Relaxed structures: I-42d AgInSe2(101) on R-3 MgPdF6(01-12)

2 cells of AgInSe2(101) on 3 of MgPdF6(01-12), with [1-1-1] along [20-2-1]; the film is strained by +0.0% and −4.9% in the plane and +3.3% along its normal. The learned potential PET-MAD placed the film on the substrate, for up to three pairs of terminations. DFT then relaxed up to 6 Å on each side of the interface, with the rest of the substrate held and the rest of the film rigid, and the same atoms of each slab alone.

The interface (20 Ag, 108 F, 20 In, 18 Mg, 18 Pd and 40 Se atoms), relaxed in r2SCAN+rVV10:
224
Lattice="4.859 5.3086 0 -9.718 5.3086 0 0 0 64" pbc="T T F"
F -0.687 2.333 7.325
F -5.546 7.641 7.325
F -0.687 7.641 7.325
F -3.307 3.158 8.511
F 1.552 3.158 8.511
F -8.84 5.818 8.508
F -3.981 5.818 8.508
F 0.878 5.818 8.508
F -3.307 8.466 8.511
Pd 0.008 2.142 9.041
Pd -4.851 7.451 9.041
Pd 0.008 7.451 9.041
Mg -7.368 4.762 9.259
Mg -2.509 4.762 9.259
Mg 2.35 4.762 9.259
F -1.536 1.123 9.55
F -6.395 6.431 9.55
F -1.536 6.431 9.55
F -5.694 3.791 9.559
F -0.835 3.791 9.559
F -5.694 9.099 9.559
F 0.721 1.931 10.86
F -4.138 7.24 10.86
F 0.721 7.24 10.86
F -8.088 4.591 11.028
F -3.229 4.591 11.028
F 1.63 4.591 11.028
F -1.618 2.742 12.187
F -5.759 5.355 12.164
F -0.9 5.355 12.164
F 3.959 5.355 12.164
F -6.477 8.05 12.187
F -1.618 8.05 12.187
Mg 0.004 1.725 12.705
Mg -4.855 7.033 12.705
Mg 0.004 7.033 12.705
Pd -7.297 4.377 12.759
Pd -2.438 4.377 12.759
Pd 2.421 4.377 12.759
F -3.986 3.404 13.298
F 0.873 3.404 13.298
F -8.109 6.023 13.284
F -3.25 6.023 13.284
F 1.609 6.023 13.284
F -3.986 8.713 13.298
F -6.553 4.155 14.504
F -1.694 4.155 14.504
F 3.165 4.155 14.504
F -0.736 1.514 14.568
F -5.595 6.822 14.568
F -0.736 6.822 14.568
F -3.303 2.265 15.774
F 1.556 2.265 15.774
F -8.898 4.954 15.789
F -4.039 4.954 15.789
F 0.82 4.954 15.789
F -3.303 7.573 15.774
Pd 0 1.292 16.322
Mg -2.429 3.946 16.322
Mg 2.429 3.946 16.322
Pd -4.859 6.6 16.322
Pd 0 6.6 16.322
Mg -2.429 9.255 16.322
F -0.82 2.938 16.856
F -6.415 5.628 16.87
F -1.556 5.628 16.87
F 3.303 5.628 16.87
F -5.679 8.247 16.856
F -0.82 8.247 16.856
F 0.736 1.07 18.077
F -3.165 3.737 18.141
F 1.694 3.738 18.141
F -4.123 6.378 18.077
F 0.736 6.378 18.077
F -3.165 9.046 18.141
F -5.732 4.488 19.347
F -0.874 4.488 19.347
F 3.985 4.488 19.347
F -1.609 1.869 19.361
F -6.468 7.178 19.361
F -1.609 7.178 19.361
Mg 0 0.861 19.895
Pd -2.429 3.515 19.895
Pd 2.429 3.515 19.895
Mg -4.859 6.17 19.895
Mg 0 6.17 19.895
Pd -2.43 8.824 19.895
F -3.985 2.543 20.443
F 0.874 2.543 20.443
F -8.109 5.162 20.429
F -3.25 5.162 20.429
F 1.609 5.162 20.429
F -3.986 7.851 20.443
F -1.694 3.294 21.649
F -6.553 8.602 21.649
F -1.694 8.602 21.649
F -0.736 0.653 21.713
F -5.595 5.961 21.713
F -0.736 5.961 21.713
F -4.039 4.093 22.933
F 0.82 4.093 22.933
F -8.162 6.712 22.919
F -3.303 6.712 22.919
F 1.556 6.712 22.919
F -4.039 9.402 22.933
Pd 0.011 0.429 23.453
Mg -2.422 3.089 23.47
Mg 2.426 3.085 23.503
Pd -4.856 5.736 23.462
Pd 0.004 5.743 23.46
Mg -2.451 8.378 23.561
F -0.811 2.068 24.015
F -1.551 4.783 24.027
F 3.319 4.774 24.024
F -5.679 7.368 24.024
F -0.801 7.378 24.022
F -6.39 4.755 24.058
F -8.894 5.495 25.181
F -4.134 5.487 25.212
F 0.722 5.568 25.225
F -3.198 2.908 25.282
F 1.664 2.925 25.324
F -3.064 8.004 25.376
F -1.651 1.081 26.549
F -0.894 3.714 26.51
F -5.728 9.041 26.508
F -6.632 6.343 26.622
Mg -0.008 0.203 26.885
Mg -5.002 5.287 26.93
F -6.11 3.774 27.013
Mg -0.009 5.395 27.02
Pd -2.468 2.749 27.053
Pd 2.43 2.781 27.136
Pd -2.849 8.007 27.34
F -3.386 4.346 27.586
F 0.863 7.075 27.627
F 0.845 1.826 27.68
F 1.578 4.437 27.714
F -4.4 6.894 27.74
F -1.479 6.133 27.836
F -4.557 10.096 28.561
F -1.772 2.594 28.884
F -6.469 8.038 29.022
F -2.947 8.195 29.367
Se -5.172 3.645 30.014
In -4.769 8.894 30.192
Se 2.682 5.113 30.488
In -2.77 3.462 30.621
Se -0.895 5.115 30.959
Se -8.267 6.123 31.083
In 0.972 3.42 31.556
In -5.888 5.356 31.75
Se -4.295 7.344 32.243
Se -2.388 1.361 32.291
Ag -1.803 6.415 33.02
Ag -0.011 1.284 33.319
Se -5.859 3.559 33.75
Se 1.671 3.278 34.079
Ag -5.476 8.045 34.429
Ag -3.559 2.969 34.696
Se -2.037 5.017 35.321
Se -4.466 10.325 35.321
In -6.872 4.478 35.938
In 0.416 4.478 35.938
Se -5.64 6.631 36.668
Se 1.648 6.631 36.668
In -0.785 0.752 37.385
In -3.215 6.061 37.385
Se 0.45 2.929 38.02
Se -1.98 8.237 38.02
Ag -6.834 7.635 38.78
Ag 0.454 7.635 38.78
Se -3.157 4.53 39.48
Se 4.132 4.53 39.48
Ag -0.679 3.973 40.137
Ag -3.109 9.281 40.137
Se -6.738 6.147 40.939
Se 0.551 6.148 40.939
In -4.285 5.609 41.556
In 3.004 5.609 41.556
Se -0.623 2.453 42.286
Se -3.052 7.762 42.286
In -7.915 7.192 43.002
In -0.627 7.192 43.002
Se -4.251 4.059 43.638
Se 3.037 4.06 43.638
Ag -1.817 3.457 44.397
Ag -4.247 8.765 44.397
Se -7.857 5.661 45.097
Se -0.569 5.661 45.097
Ag -5.38 5.103 45.755
Ag 1.908 5.103 45.755
Se -1.72 1.97 46.556
Se -4.15 7.278 46.556
In 0.733 1.431 47.173
In -1.697 6.74 47.173
Se -5.324 3.584 47.903
Se 1.965 3.584 47.903
In -2.898 3.014 48.619
In -5.328 8.323 48.619
Se -8.952 5.19 49.255
Se -1.663 5.19 49.255
Ag -6.518 4.588 50.015
Ag 0.77 4.588 50.015
Se -5.27 6.792 50.714
Se 2.019 6.792 50.714
Ag -0.363 0.926 51.372
Ag -2.793 6.234 51.372
Se 0.855 3.112 52.186
Se -1.575 8.421 52.186
In -3.992 2.542 52.784
In -6.422 7.851 52.784
Se -2.676 4.679 53.472
Se -5.106 9.987 53.472
In -0.275 4.086 54.338
In -2.704 9.394 54.338
Se -6.142 6.252 54.821
Se 1.146 6.252 54.821
Ag -1.015 1.008 55.28
Ag -3.445 6.316 55.28
Ag 1.638 2.014 55.944
Ag -0.791 7.322 55.944
Se -0.475 3.059 56.684
Se -2.905 8.368 56.684

The strained slab of I-42d AgInSe2(101) alone (20 Ag, 20 In and 40 Se atoms), relaxed in r2SCAN+rVV10:
80
Lattice="4.859 5.3086 0 -9.718 5.3086 0 0 0 40.32" pbc="T T F"
Se -4.544 3.792 6.737
Se 2.744 3.793 6.738
Se -8.113 5.662 7.641
Se -0.825 5.662 7.641
In -2.401 3.707 8.02
In -4.83 9.017 8.021
In -5.824 4.969 8.611
In 1.464 4.969 8.611
Se -1.982 1.692 9.511
Se -4.41 7.001 9.511
Ag 0.588 1.028 9.925
Ag -1.84 6.337 9.925
Se -5.802 3.421 10.724
Se 1.486 3.421 10.724
Ag -3.342 2.898 11.407
Ag -5.771 8.207 11.407
Se -2.017 5.045 12.209
Se -4.446 10.354 12.209
In -6.852 4.507 12.825
In 0.436 4.507 12.825
Se -5.62 6.659 13.556
Se 1.669 6.659 13.556
In -0.765 0.781 14.272
In -3.195 6.089 14.272
Se 0.47 2.957 14.907
Se -1.96 8.266 14.907
Ag -6.814 7.663 15.667
Ag 0.474 7.663 15.667
Se -3.136 4.559 16.367
Se 4.152 4.559 16.367
Ag -0.659 4.001 17.024
Ag -3.089 9.31 17.024
Se -6.718 6.176 17.826
Se 0.571 6.176 17.826
In -4.265 5.638 18.443
In 3.024 5.638 18.443
Se -0.603 2.482 19.173
Se -3.032 7.79 19.173
In -7.895 7.22 19.889
In -0.607 7.22 19.889
Se -4.231 4.088 20.525
Se 3.057 4.088 20.525
Ag -1.797 3.485 21.285
Ag -4.227 8.794 21.285
Se -7.837 5.689 21.984
Se -0.549 5.689 21.984
Ag -5.36 5.132 22.642
Ag 1.928 5.132 22.642
Se -1.7 1.998 23.443
Se -4.13 7.307 23.443
In 0.753 1.46 24.06
In -1.677 6.769 24.06
Se -5.304 3.612 24.79
Se 1.985 3.612 24.79
In -2.878 3.042 25.507
In -5.308 8.351 25.507
Se -8.932 5.219 26.142
Se -1.643 5.219 26.142
Ag -6.498 4.616 26.902
Ag 0.79 4.616 26.902
Se -5.25 6.82 27.602
Se 2.039 6.82 27.602
Ag -0.343 0.954 28.259
Ag -2.773 6.263 28.259
Se 0.875 3.141 29.073
Se -1.555 8.45 29.073
In -3.972 2.571 29.671
In -6.402 7.879 29.671
Se -2.656 4.707 30.359
Se -5.086 10.016 30.359
In -0.254 4.114 31.225
In -2.684 9.423 31.225
Se -6.122 6.28 31.709
Se 1.166 6.281 31.709
Ag -0.995 1.036 32.167
Ag -3.425 6.345 32.167
Ag 1.659 2.042 32.831
Ag -0.771 7.351 32.831
Se -0.455 3.087 33.572
Se -2.884 8.396 33.572

The interface (20 Ag, 108 F, 20 In, 18 Mg, 18 Pd and 40 Se atoms), relaxed in r2SCAN+rVV10:
224
Lattice="4.859 5.3086 0 -9.718 5.3086 0 0 0 64" pbc="T T F"
F -0.687 2.333 7.218
F -5.546 7.641 7.218
F -0.687 7.641 7.218
F -3.307 3.158 8.404
F 1.552 3.158 8.404
F -8.84 5.818 8.401
F -3.981 5.818 8.401
F 0.878 5.818 8.401
F -3.307 8.466 8.404
Pd 0.008 2.142 8.934
Pd -4.851 7.451 8.934
Pd 0.008 7.451 8.934
Mg -7.368 4.762 9.152
Mg -2.509 4.762 9.152
Mg 2.35 4.762 9.152
F -1.536 1.123 9.443
F -6.395 6.431 9.443
F -1.536 6.431 9.443
F -5.694 3.791 9.451
F -0.835 3.791 9.451
F -5.694 9.099 9.451
F 0.721 1.931 10.753
F -4.138 7.24 10.753
F 0.721 7.24 10.753
F -8.088 4.591 10.921
F -3.229 4.591 10.921
F 1.63 4.591 10.921
F -1.618 2.742 12.08
F -5.759 5.355 12.057
F -0.9 5.355 12.057
F 3.959 5.355 12.057
F -6.477 8.05 12.08
F -1.618 8.05 12.08
Mg 0.004 1.725 12.598
Mg -4.855 7.033 12.598
Mg 0.004 7.033 12.598
Pd -7.297 4.377 12.652
Pd -2.438 4.377 12.652
Pd 2.421 4.377 12.652
F -3.986 3.404 13.191
F 0.873 3.404 13.191
F -8.109 6.023 13.177
F -3.25 6.023 13.177
F 1.609 6.023 13.177
F -3.986 8.713 13.191
F -6.553 4.155 14.397
F -1.694 4.155 14.397
F 3.165 4.155 14.397
F -0.736 1.514 14.461
F -5.595 6.822 14.461
F -0.736 6.822 14.461
F -3.303 2.265 15.667
F 1.556 2.265 15.667
F -8.898 4.954 15.681
F -4.039 4.954 15.681
F 0.82 4.954 15.681
F -3.303 7.573 15.667
Pd 0 1.292 16.215
Mg -2.429 3.946 16.215
Mg 2.429 3.946 16.215
Pd -4.859 6.6 16.215
Pd 0 6.6 16.215
Mg -2.429 9.255 16.215
F -0.82 2.938 16.749
F -5.679 8.247 16.749
F -0.82 8.247 16.749
F -6.415 5.628 16.763
F -1.556 5.628 16.763
F 3.303 5.628 16.763
F 0.736 1.07 17.97
F -3.165 3.737 18.034
F 1.694 3.738 18.034
F -4.123 6.378 17.97
F 0.736 6.378 17.97
F -3.165 9.046 18.034
F -5.732 4.488 19.24
F -0.874 4.488 19.24
F 3.985 4.488 19.24
F -1.609 1.869 19.254
F -6.468 7.178 19.254
F -1.609 7.178 19.254
Mg 0 0.861 19.788
Pd -2.429 3.515 19.788
Pd 2.429 3.515 19.788
Mg -4.859 6.17 19.788
Mg 0 6.17 19.788
Pd -2.43 8.824 19.788
F -3.985 2.543 20.336
F 0.874 2.543 20.336
F -8.109 5.162 20.322
F -3.25 5.162 20.322
F 1.609 5.162 20.322
F -3.986 7.851 20.336
F -1.694 3.294 21.542
F -6.553 8.602 21.542
F -1.694 8.602 21.542
F -0.736 0.653 21.606
F -5.595 5.961 21.606
F -0.736 5.961 21.606
F -4.039 4.093 22.826
F 0.82 4.093 22.826
F -8.162 6.712 22.812
F -3.303 6.712 22.812
F 1.556 6.712 22.812
F -4.039 9.402 22.826
Pd 0.005 0.43 23.349
Mg -2.439 3.079 23.418
Mg 2.423 3.084 23.389
Pd -4.854 5.738 23.351
Pd 0.006 5.738 23.354
Mg -2.438 8.387 23.408
F -0.818 2.06 23.92
F -6.388 4.756 23.94
F -1.535 4.76 23.945
F 3.322 4.765 23.936
F -5.677 7.375 23.911
F -0.811 7.373 23.921
F -8.948 5.526 25.087
F -4.083 5.501 25.086
F 0.792 5.525 25.091
F 1.631 2.896 25.201
F -3.144 8.22 25.245
F -3.123 2.79 25.282
F -6.546 6.237 26.401
F -5.818 8.926 26.482
F -0.909 3.69 26.586
F -1.621 6.31 26.594
F -1.651 0.968 26.739
F -5.782 3.628 26.698
Mg -4.889 5.332 26.826
Mg 0.062 5.356 26.842
Mg -4.861 10.577 26.816
Pd 2.344 2.581 26.977
Pd -2.478 2.69 27.12
Pd -2.521 7.943 27.102
F -3.342 4.366 27.525
F -4.108 6.957 27.541
F 0.795 1.573 27.561
F 1.476 4.211 27.604
F 0.82 6.944 27.703
F -3.431 9.562 27.674
F -6.635 7.544 28.688
F -1.856 2.712 28.923
F -1.911 7.689 28.909
Se -4.565 5.171 30.07
Se 2.808 5.25 30.118
Ag -0.332 8.107 30.495
Ag 2.066 2.937 30.699
Ag -2.533 3.919 31
Ag -5.084 9.383 31.404
Se -0.832 5.996 31.771
Se -8.178 6.08 31.836
In -5.632 5.605 32.327
In 1.712 5.677 32.374
Se -1.978 2.579 33.158
Se -4.402 7.746 33.225
In -1.919 7.232 33.789
In 0.459 2.002 33.851
Se -5.606 4.123 34.472
Se 1.706 4.17 34.505
Ag -3.157 3.567 35.248
Ag -5.586 8.876 35.248
Se -9.197 5.771 35.948
Se -1.908 5.771 35.948
Ag -6.72 5.214 36.605
Ag 0.569 5.214 36.605
Se -3.06 2.08 37.406
Se -5.49 7.389 37.406
In -0.607 1.542 38.023
In -3.037 6.85 38.023
Se -6.663 3.694 38.754
Se 0.625 3.694 38.754
In -4.238 3.124 39.47
In -6.667 8.433 39.47
Se -3.003 5.301 40.105
Se 4.285 5.301 40.105
Ag -7.858 4.698 40.865
Ag -0.569 4.698 40.865
Se -6.609 6.902 41.565
Se 0.679 6.902 41.565
Ag -1.703 1.036 42.222
Ag -4.132 6.345 42.222
Se -0.473 3.211 43.024
Se -2.902 8.52 43.024
In 1.98 2.673 43.641
In -0.449 7.981 43.641
Se -4.076 4.825 44.371
Se 3.213 4.825 44.371
In -1.65 4.255 45.087
In -4.08 9.564 45.087
Se -7.704 6.432 45.723
Se -0.415 6.432 45.723
Ag -5.27 5.829 46.482
Ag 2.018 5.829 46.482
Se -1.592 2.724 47.182
Se -4.022 8.033 47.182
Ag 0.885 2.167 47.84
Ag -1.545 7.476 47.84
Se -5.173 4.342 48.641
Se 2.115 4.342 48.641
In -2.72 3.803 49.258
In -5.15 9.112 49.258
Se -8.777 5.956 49.988
Se -1.488 5.956 49.988
In -6.351 5.386 50.705
In 0.937 5.386 50.705
Se -2.687 2.254 51.34
Se -5.116 7.562 51.34
Ag -0.222 1.732 52.112
Ag -2.651 7.041 52.112
Se -6.251 3.916 52.828
Se 1.038 3.916 52.828
Ag -3.877 2.961 53.564
Ag -6.306 8.269 53.564
Se -2.574 5.266 54.048
Se 4.714 5.267 54.048
In -7.397 4.987 54.938
In -0.109 4.987 54.938
In -1.402 1.608 55.519
In -3.831 6.917 55.519
Se -6.338 7.131 55.908
Se 0.951 7.132 55.908
Se 0.003 3.235 56.8
Se -2.427 8.544 56.8

The strained slab of I-42d AgInSe2(101) alone (20 Ag, 20 In and 40 Se atoms), relaxed in r2SCAN+rVV10:
80
Lattice="4.859 5.3086 0 -9.718 5.3086 0 0 0 40.32" pbc="T T F"
Se -4.649 5.148 6.748
Se 2.639 5.147 6.748
Ag 2.006 2.878 7.477
Ag -0.424 8.186 7.475
Ag -2.759 4.145 8.133
Ag -5.188 9.455 8.132
Se -8.16 6.042 8.622
Se -0.872 6.043 8.621
In -5.585 5.663 9.084
In 1.703 5.663 9.083
Se -1.972 2.517 9.951
Se -4.402 7.827 9.951
In 0.494 2.007 10.633
In -1.937 7.316 10.633
Se -5.585 4.192 11.248
Se 1.704 4.193 11.248
Ag -3.154 3.578 12.02
Ag -5.583 8.886 12.02
Se -9.194 5.782 12.72
Se -1.905 5.782 12.72
Ag -6.717 5.224 13.378
Ag 0.572 5.225 13.378
Se -3.057 2.091 14.179
Se -5.486 7.399 14.179
In -0.604 1.552 14.796
In -3.033 6.861 14.796
Se -6.66 3.705 15.526
Se 0.628 3.705 15.526
In -4.235 3.135 16.242
In -6.664 8.444 16.242
Se -3 5.311 16.878
Se 4.289 5.311 16.878
Ag -7.854 4.709 17.638
Ag -0.566 4.709 17.638
Se -6.606 6.913 18.337
Se 0.682 6.913 18.337
Ag -1.699 1.047 18.995
Ag -4.129 6.355 18.995
Se -0.469 3.222 19.796
Se -2.899 8.53 19.796
In 1.984 2.683 20.413
In -0.446 7.992 20.413
Se -4.073 4.836 21.143
Se 3.216 4.836 21.143
In -1.647 4.266 21.86
In -4.076 9.575 21.86
Se -7.701 6.442 22.495
Se -0.412 6.442 22.495
Ag -5.267 5.839 23.255
Ag 2.022 5.839 23.255
Se -1.589 2.735 23.955
Se -4.019 8.043 23.955
Ag 0.888 2.178 24.612
Ag -1.541 7.486 24.612
Se -5.17 4.353 25.413
Se 2.118 4.353 25.413
In -2.717 3.814 26.03
In -5.147 9.123 26.03
Se -8.773 5.966 26.761
Se -1.485 5.967 26.761
In -6.348 5.397 27.477
In 0.941 5.397 27.477
Se -2.684 2.264 28.112
Se -5.113 7.573 28.112
Ag -0.219 1.743 28.884
Ag -2.648 7.052 28.884
Se -6.247 3.927 29.601
Se 1.041 3.927 29.601
Ag -3.874 2.971 30.336
Ag -6.303 8.28 30.336
Se -2.571 5.277 30.82
Se 4.717 5.277 30.82
In -7.394 4.998 31.71
In -0.106 4.998 31.71
In -1.398 1.619 32.292
In -3.828 6.927 32.292
Se -6.334 7.142 32.681
Se 0.954 7.142 32.681
Se 0.006 3.246 33.572
Se -2.424 8.555 33.572
